Relaxed crystal structures

La3Al11 (Immm), relaxed in r2SCAN:
{"group": "Immm", "cell": {"a": 4.436, "b": 10.056, "c": 13.15}, "sites": [["La", "2a", 0, 0, 0], ["La", "4i", 0, 0, 0.3161], ["Al", "2d", 0.5, 0, 0.5], ["Al", "4h", 0, 0.2159, 0.5], ["Al", "8l", 0, 0.2745, 0.1356], ["Al", "8l", 0, 0.3666, 0.3341]]}

Ho3Al4 (Immm), relaxed in r2SCAN:
{"group": "Immm", "cell": {"a": 3.601, "b": 4.456, "c": 19.538}, "sites": [["Ho", "2a", 0, 0, 0], ["Ho", "4j", 0.5, 0, 0.3048], ["Al", "4i", 0, 0, 0.4337], ["Al", "4j", 0.5, 0, 0.139]]}

Sc2InAl2 (Cmmm), relaxed in r2SCAN:
{"group": "Cmmm", "cell": {"a": 4.411, "b": 14.087, "c": 3.19}, "sites": [["Sc", "4i", 0, 0.1195, 0], ["In", "2c", 0.5, 0, 0.5], ["Al", "4j", 0, 0.298, 0.5]]}

Sc2InAl2 (P4/mbm), relaxed in r2SCAN:
{"group": "P4/mbm", "cell": {"a": 7.616, "c": 3.482}, "sites": [["In", "2a", 0, 0, 0], ["Al", "4g", 0.3815, 0.8815, 0], ["Sc", "4h", 0.1777, 0.6777, 0.5]]}

Sc2InAl2 (P4/mbm), relaxed in r2SCAN:
{"group": "P4/mbm", "cell": {"a": 6.946, "c": 4.269}, "sites": [["In", "2a", 0, 0, 0], ["Al", "4g", 0.3707, 0.8707, 0], ["Sc", "4h", 0.1668, 0.6668, 0.5]]}
